Relaxed structures: P63/mmc Mg(10-11) on P-4m2 AlInAs2(100) [zincblende (110)]

8 cells of Mg(10-11) on 6 of AlInAs2(100), with [10-1-2] along [001]; the film is strained by −0.1% and −1.2% in the plane and +0.5% along its normal. The learned potential PET-MAD placed the film on the substrate, for up to three pairs of terminations. DFT then relaxed up to 6 Å on each side of the interface, with the rest of the substrate held and the rest of the film rigid, and the same atoms of each slab alone.

The interface (Al36As72In36Mg80), relaxed in r2SCAN+rVV10:
224
Lattice="0 11.7964 0 -12.4194 0 0 0 0 50.4" pbc="T T F"
As -8.284 1.471 7.583
As -4.144 1.471 7.583
As -0.004 1.471 7.583
As -8.284 7.369 7.583
As -4.144 7.369 7.583
As -0.004 7.369 7.583
Al -10.353 2.555 8.326
Al -6.213 2.555 8.326
Al -2.074 2.555 8.326
Al -10.353 8.454 8.326
Al -6.213 8.454 8.326
Al -2.074 8.454 8.326
In -12.418 0.035 9.815
In -8.278 0.035 9.815
In -4.138 0.035 9.815
In -12.418 5.933 9.815
In -8.278 5.933 9.815
In -4.138 5.933 9.815
As -10.349 4.321 9.994
As -6.209 4.321 9.994
As -2.07 4.321 9.994
As -10.349 10.22 9.994
As -6.209 10.22 9.994
As -2.07 10.22 9.994
As -8.28 1.577 11.98
As -4.14 1.577 11.98
As 0 1.577 11.98
Al -10.35 2.933 12.036
Al -6.21 2.933 12.036
Al -2.07 2.933 12.036
As -8.28 7.475 11.98
As -4.14 7.475 11.98
As 0 7.475 11.98
Al -10.35 8.831 12.036
Al -6.21 8.831 12.036
Al -2.07 8.831 12.036
In -8.28 0 14.079
In -4.14 0 14.079
In 0 0 14.079
As -10.35 4.297 14.079
As -6.21 4.297 14.079
As -2.07 4.297 14.079
In -8.28 5.898 14.079
In -4.14 5.898 14.079
In 0 5.898 14.079
As -10.35 10.195 14.079
As -6.21 10.195 14.079
As -2.07 10.195 14.079
As -8.28 1.601 16.149
As -4.14 1.601 16.149
As 0 1.601 16.149
Al -10.35 2.949 16.149
Al -6.21 2.949 16.149
Al -2.07 2.949 16.149
As -8.28 7.499 16.149
As -4.14 7.499 16.149
As 0 7.499 16.149
Al -10.35 8.847 16.149
Al -6.21 8.847 16.149
Al -2.07 8.847 16.149
In -8.28 0 18.218
In -4.14 0 18.218
In 0 0 18.218
As -10.35 4.297 18.218
As -6.21 4.297 18.218
As -2.07 4.297 18.218
In -8.28 5.898 18.218
In -4.14 5.898 18.218
In 0 5.898 18.218
As -10.35 10.195 18.218
As -6.21 10.195 18.218
As -2.07 10.195 18.218
As -8.28 1.601 20.288
As -4.14 1.601 20.288
As 0 1.601 20.288
Al -10.35 2.949 20.288
Al -6.21 2.949 20.288
Al -2.07 2.949 20.288
As -8.28 7.499 20.288
As -4.14 7.499 20.288
As 0 7.499 20.288
Al -10.35 8.847 20.288
Al -6.21 8.847 20.288
Al -2.07 8.847 20.288
In -8.28 0 22.358
In -4.14 0 22.358
In 0 0 22.358
As -10.35 4.297 22.358
As -6.21 4.297 22.358
As -2.07 4.297 22.358
In -8.28 5.898 22.358
In -4.14 5.898 22.358
In 0 5.898 22.358
As -10.35 10.195 22.358
As -6.21 10.195 22.358
As -2.07 10.195 22.358
As -8.28 1.601 24.428
As -4.14 1.601 24.428
As 0 1.601 24.428
Al -10.35 2.949 24.428
Al -6.21 2.949 24.428
Al -2.07 2.949 24.428
As -8.28 7.499 24.428
As -4.14 7.499 24.428
As 0 7.499 24.428
Al -10.35 8.847 24.428
Al -6.21 8.847 24.428
Al -2.07 8.847 24.428
In 0 0.002 26.494
As -10.344 4.299 26.492
As -6.21 4.308 26.476
As -2.072 4.296 26.495
In -8.282 5.899 26.495
In -4.135 5.897 26.499
In 0 5.888 26.5
As -10.356 10.201 26.488
As -6.209 10.193 26.496
As -2.068 10.205 26.479
In -8.279 11.788 26.499
In -4.145 11.794 26.501
As -12.418 1.637 28.535
Al -6.218 2.968 28.534
As -8.288 7.526 28.542
Al -2.057 8.87 28.543
As -8.278 1.598 28.567
As -4.151 1.607 28.564
Al -10.336 2.974 28.571
Al -2.085 2.974 28.578
As -4.128 7.516 28.554
As -0.001 7.495 28.567
Al -10.363 8.873 28.561
Al -6.204 8.868 28.579
As -6.216 4.285 30.612
As -2.079 10.174 30.633
In -12.409 0.105 30.658
As -10.401 4.219 30.713
As -2.056 4.209 30.727
In -8.292 6.017 30.682
In -4.156 6.038 30.719
As -10.299 10.137 30.688
As -6.211 10.096 30.73
In -8.269 0.18 30.777
In -4.13 0.155 30.75
In -0.011 6.094 30.787
Mg -0.098 2.86 32.355
Mg -7.973 8.719 32.439
Mg -4.812 8.626 32.601
Mg -6.335 2.634 32.687
Mg -9.417 2.675 32.695
Mg -3.237 2.694 32.663
Mg -1.709 8.536 32.696
Mg -11.057 8.551 32.706
Mg -6.345 5.823 33.077
Mg -1.731 11.725 33.102
Mg -10.933 11.755 33.175
Mg -9.53 5.89 33.276
Mg -3.202 5.918 33.393
Mg -7.87 0.082 33.546
Mg -4.832 0.052 33.478
Mg -0.161 5.985 33.574
Mg -7.901 4.01 35.143
Mg -0.145 9.914 35.136
Mg -11.013 3.967 35.194
Mg -4.796 3.996 35.157
Mg -1.685 3.956 35.207
Mg -6.359 9.849 35.209
Mg -9.455 9.876 35.182
Mg -3.252 9.884 35.171
Mg -0.15 1.274 35.548
Mg -3.181 1.294 35.63
Mg -7.876 7.177 35.57
Mg -4.851 7.181 35.608
Mg -9.52 1.313 35.651
Mg -6.333 1.357 35.694
Mg -10.953 7.227 35.669
Mg -1.736 7.244 35.685
Mg -9.456 5.32 37.632
Mg -6.351 5.32 37.632
Mg -3.247 5.32 37.632
Mg -0.142 5.32 37.632
Mg -11.009 11.218 37.632
Mg -7.904 11.218 37.632
Mg -4.799 11.218 37.632
Mg -1.694 11.218 37.632
Mg -11.009 2.58 38.036
Mg -7.904 2.58 38.036
Mg -4.799 2.58 38.036
Mg -1.694 2.58 38.036
Mg -9.456 8.478 38.036
Mg -6.351 8.478 38.036
Mg -3.247 8.478 38.036
Mg -0.142 8.478 38.036
Mg -9.455 0.733 40.06
Mg -6.35 0.733 40.06
Mg -3.245 0.733 40.06
Mg -0.14 0.733 40.06
Mg -11.007 6.631 40.06
Mg -7.902 6.631 40.06
Mg -4.798 6.631 40.06
Mg -1.693 6.631 40.06
Mg -9.453 3.883 40.468
Mg -6.348 3.883 40.468
Mg -3.243 3.883 40.468
Mg -0.138 3.883 40.468
Mg -11.005 9.781 40.468
Mg -7.9 9.781 40.468
Mg -4.795 9.781 40.468
Mg -1.69 9.781 40.468
Mg -11.005 2.041 42.529
Mg -7.9 2.041 42.529
Mg -4.795 2.041 42.529
Mg -1.69 2.041 42.529
Mg -9.452 7.939 42.529
Mg -6.348 7.939 42.529
Mg -3.243 7.939 42.529
Mg -0.138 7.939 42.529
Mg -11.004 5.219 42.863
Mg -7.899 5.219 42.863
Mg -4.794 5.219 42.863
Mg -1.689 5.219 42.863
Mg -9.451 11.117 42.863
Mg -6.347 11.117 42.863
Mg -3.242 11.117 42.863
Mg -0.137 11.117 42.863

The strained slab of P63/mmc Mg(10-11) alone (Mg80), relaxed in r2SCAN+rVV10:
80
Lattice="0 11.7964 0 -12.4194 0 0 0 0 24" pbc="T T F"
Mg -9.455 2.705 6.848
Mg -6.351 2.705 6.848
Mg -3.246 2.705 6.848
Mg -0.141 2.705 6.848
Mg -11.008 8.603 6.848
Mg -7.903 8.603 6.848
Mg -4.798 8.603 6.848
Mg -1.693 8.603 6.848
Mg -9.455 5.885 7.191
Mg -6.35 5.885 7.191
Mg -3.245 5.885 7.191
Mg -0.141 5.885 7.191
Mg -11.008 11.783 7.191
Mg -7.903 11.783 7.191
Mg -4.798 11.783 7.191
Mg -1.693 11.783 7.191
Mg -11.008 4.043 9.317
Mg -7.903 4.043 9.317
Mg -4.798 4.043 9.317
Mg -1.693 4.043 9.317
Mg -9.455 9.942 9.317
Mg -6.35 9.942 9.317
Mg -3.245 9.942 9.317
Mg -0.141 9.942 9.317
Mg -9.455 1.292 9.713
Mg -6.35 1.292 9.713
Mg -3.245 1.292 9.713
Mg -0.141 1.292 9.713
Mg -11.008 7.19 9.713
Mg -7.903 7.19 9.713
Mg -4.798 7.19 9.713
Mg -1.693 7.19 9.713
Mg -9.455 5.345 11.797
Mg -6.35 5.345 11.797
Mg -3.246 5.345 11.797
Mg -0.141 5.345 11.797
Mg -11.008 11.243 11.797
Mg -7.903 11.243 11.797
Mg -4.798 11.243 11.797
Mg -1.693 11.243 11.797
Mg -11.008 2.604 12.202
Mg -7.903 2.604 12.202
Mg -4.798 2.604 12.202
Mg -1.693 2.604 12.202
Mg -9.455 8.503 12.202
Mg -6.35 8.503 12.202
Mg -3.246 8.503 12.202
Mg -0.141 8.503 12.202
Mg -9.454 0.757 14.226
Mg -6.349 0.757 14.226
Mg -3.245 0.757 14.226
Mg -0.14 0.757 14.226
Mg -11.007 6.655 14.226
Mg -7.902 6.655 14.226
Mg -4.797 6.655 14.226
Mg -1.692 6.655 14.226
Mg -9.452 3.908 14.634
Mg -6.347 3.908 14.634
Mg -3.242 3.908 14.634
Mg -0.137 3.908 14.634
Mg -11.004 9.806 14.634
Mg -7.899 9.806 14.634
Mg -4.795 9.806 14.634
Mg -1.69 9.806 14.634
Mg -11.004 2.065 16.695
Mg -7.899 2.065 16.695
Mg -4.794 2.065 16.695
Mg -1.689 2.065 16.695
Mg -9.452 7.963 16.695
Mg -6.347 7.963 16.695
Mg -3.242 7.963 16.695
Mg -0.137 7.963 16.695
Mg -11.003 5.243 17.029
Mg -7.898 5.243 17.029
Mg -4.793 5.243 17.029
Mg -1.689 5.243 17.029
Mg -9.451 11.141 17.029
Mg -6.346 11.141 17.029
Mg -3.241 11.141 17.029
Mg -0.136 11.141 17.029

The interface (Al36As72In36Mg80), relaxed in r2SCAN+rVV10:
224
Lattice="0 11.7964 0 -12.4194 0 0 0 0 50.4" pbc="T T F"
As -10.351 4.077 7.674
As -6.212 4.077 7.674
As -2.072 4.077 7.674
As -10.351 9.975 7.674
As -6.212 9.975 7.674
As -2.072 9.975 7.674
In -8.281 5.458 8.328
In -4.142 5.458 8.328
In -0.002 5.458 8.328
In -8.281 11.357 8.328
In -4.142 11.357 8.328
In -0.002 11.357 8.328
As -8.278 1.599 9.92
As -4.139 1.599 9.92
As 0.001 1.599 9.92
Al -10.348 2.947 9.855
Al -6.208 2.947 9.855
Al -2.068 2.947 9.855
As -8.278 7.498 9.92
As -4.139 7.498 9.92
As 0.001 7.498 9.92
Al -10.348 8.846 9.855
Al -6.208 8.846 9.855
Al -2.068 8.846 9.855
As -10.346 4.267 11.977
As -6.206 4.267 11.977
As -2.066 4.267 11.977
In -12.415 5.884 12.016
In -8.275 5.884 12.016
In -4.136 5.884 12.016
As -10.346 10.165 11.977
As -6.206 10.165 11.977
As -2.066 10.165 11.977
In -12.415 11.782 12.016
In -8.275 11.782 12.016
In -4.136 11.782 12.016
As -8.28 1.601 14.061
As -4.14 1.601 14.061
As 0 1.601 14.061
Al -10.35 2.949 14.061
Al -6.21 2.949 14.061
Al -2.07 2.949 14.061
As -8.28 7.499 14.061
As -4.14 7.499 14.061
As 0 7.499 14.061
Al -10.35 8.847 14.061
Al -6.21 8.847 14.061
Al -2.07 8.847 14.061
In -8.28 0 16.131
In -4.14 0 16.131
In 0 0 16.131
As -10.35 4.297 16.131
As -6.21 4.297 16.131
As -2.07 4.297 16.131
In -8.28 5.898 16.131
In -4.14 5.898 16.131
In 0 5.898 16.131
As -10.35 10.195 16.131
As -6.21 10.195 16.131
As -2.07 10.195 16.131
As -8.28 1.601 18.201
As -4.14 1.601 18.201
As 0 1.601 18.201
Al -10.35 2.949 18.201
Al -6.21 2.949 18.201
Al -2.07 2.949 18.201
As -8.28 7.499 18.201
As -4.14 7.499 18.201
As 0 7.499 18.201
Al -10.35 8.847 18.201
Al -6.21 8.847 18.201
Al -2.07 8.847 18.201
In -8.28 0 20.271
In -4.14 0 20.271
In 0 0 20.271
As -10.35 4.297 20.271
As -6.21 4.297 20.271
As -2.07 4.297 20.271
In -8.28 5.898 20.271
In -4.14 5.898 20.271
In 0 5.898 20.271
As -10.35 10.195 20.271
As -6.21 10.195 20.271
As -2.07 10.195 20.271
As -8.28 1.601 22.341
As -4.14 1.601 22.341
As 0 1.601 22.341
Al -10.35 2.949 22.341
Al -6.21 2.949 22.341
Al -2.07 2.949 22.341
As -8.28 7.499 22.341
As -4.14 7.499 22.341
As 0 7.499 22.341
Al -10.35 8.847 22.341
Al -6.21 8.847 22.341
Al -2.07 8.847 22.341
In -8.28 0 24.411
In -4.14 0 24.411
In 0 0 24.411
As -10.35 4.297 24.411
As -6.21 4.297 24.411
As -2.07 4.297 24.411
In -8.28 5.898 24.411
In -4.14 5.898 24.411
In 0 5.898 24.411
As -10.35 10.195 24.411
As -6.21 10.195 24.411
As -2.07 10.195 24.411
As -12.414 1.595 26.508
As -8.274 1.601 26.486
As -4.157 1.603 26.489
Al -10.345 2.941 26.463
Al -2.073 2.924 26.453
Al -6.217 2.966 26.475
As -8.294 7.496 26.504
As -4.127 7.502 26.491
As -0.008 7.498 26.486
Al -10.36 8.846 26.466
Al -6.212 8.819 26.451
Al -2.066 8.862 26.474
As -10.337 4.309 28.511
As -2.083 4.276 28.503
As -6.225 4.368 28.506
In -0.012 5.87 28.532
As -10.372 10.219 28.512
As -6.209 10.169 28.503
As -2.059 10.258 28.508
In -8.273 11.774 28.536
In -4.168 0.014 28.566
In -4.119 5.928 28.582
In -8.303 5.976 28.646
In -12.411 0.086 28.66
Al -6.241 3.046 30.572
Al -10.287 3.061 30.623
Al -2.147 3.071 30.635
Al -2.038 8.944 30.58
Al -10.414 8.954 30.615
Al -6.163 8.969 30.638
As -8.274 1.532 30.67
As -4.178 1.534 30.741
As -0.01 7.43 30.659
As -4.119 7.431 30.777
As -0.021 1.535 30.937
As -8.27 7.431 30.909
Mg -6.42 5.503 32.515
Mg -1.751 11.392 32.528
Mg -9.534 5.476 32.563
Mg -3.292 5.482 32.559
Mg -0.208 5.514 32.574
Mg -11.06 11.376 32.559
Mg -7.959 11.407 32.57
Mg -4.877 11.385 32.558
Mg -7.989 2.805 33.075
Mg -4.823 2.814 33.134
Mg -0.188 8.7 33.068
Mg -3.348 8.715 33.163
Mg -11.113 2.839 33.292
Mg -9.477 8.73 33.266
Mg -1.726 2.868 33.368
Mg -6.434 8.775 33.387
Mg -0.208 0.833 35.147
Mg -9.529 0.878 35.094
Mg -6.409 0.893 35.066
Mg -3.298 0.86 35.108
Mg -7.961 6.734 35.141
Mg -11.062 6.78 35.089
Mg -4.873 6.751 35.114
Mg -1.764 6.789 35.071
Mg -6.428 4.033 35.55
Mg -9.476 4.055 35.56
Mg -3.358 4.075 35.566
Mg -0.186 4.103 35.577
Mg -11.111 9.948 35.56
Mg -1.735 9.934 35.552
Mg -7.995 9.999 35.577
Mg -4.814 9.981 35.569
Mg -11.071 2.171 37.565
Mg -7.966 2.171 37.565
Mg -4.862 2.171 37.565
Mg -1.757 2.171 37.565
Mg -9.519 8.07 37.565
Mg -6.414 8.07 37.565
Mg -3.309 8.07 37.565
Mg -0.204 8.07 37.565
Mg -11.071 5.33 37.97
Mg -7.966 5.33 37.97
Mg -4.862 5.33 37.97
Mg -1.757 5.33 37.97
Mg -9.519 11.228 37.97
Mg -6.414 11.228 37.97
Mg -3.309 11.228 37.97
Mg -0.204 11.228 37.97
Mg -9.518 3.482 39.993
Mg -6.413 3.482 39.993
Mg -3.308 3.482 39.993
Mg -0.203 3.482 39.993
Mg -11.07 9.38 39.993
Mg -7.965 9.38 39.993
Mg -4.86 9.38 39.993
Mg -1.756 9.38 39.993
Mg -11.068 0.735 40.402
Mg -7.963 0.735 40.402
Mg -4.858 0.735 40.402
Mg -1.753 0.735 40.402
Mg -9.515 6.633 40.402
Mg -6.41 6.633 40.402
Mg -3.306 6.633 40.402
Mg -0.201 6.633 40.402
Mg -11.068 4.79 42.463
Mg -7.963 4.79 42.463
Mg -4.858 4.79 42.463
Mg -1.753 4.79 42.463
Mg -9.515 10.688 42.463
Mg -6.41 10.688 42.463
Mg -3.305 10.688 42.463
Mg -0.201 10.688 42.463
Mg -9.514 2.07 42.796
Mg -6.409 2.07 42.796
Mg -3.304 2.07 42.796
Mg -0.2 2.07 42.796
Mg -11.067 7.968 42.796
Mg -7.962 7.968 42.796
Mg -4.857 7.968 42.796
Mg -1.752 7.968 42.796
